Relaxed surfaces of IrBe2 (I4/mmm)

Miller indices refer to the conventional cell with roughly a = 2.9 Å, c = 7.4 Å. A slab's termination, or an adsorbate's site, needn't be the most stable one. Unless it was free, the lattice is the bulk crystal's, which may come from another functional.

A (001) slab (8 Be and 4 Ir atoms), relaxed in r2SCAN:
12
Lattice="2.8537 0 0 0 2.8537 0 0 0 27.8605" pbc="T T F"
Be 0 0 7.321
Ir 1.427 1.427 8.38
Be 0 0 9.642
Be 1.427 1.427 10.848
Ir 0 0 12.078
Be 1.427 1.427 13.282
Be 0 0 14.578
Ir 1.427 1.427 15.782
Be 0 0 17.012
Be 1.427 1.427 18.218
Ir 0 0 19.481
Be 1.427 1.427 20.539
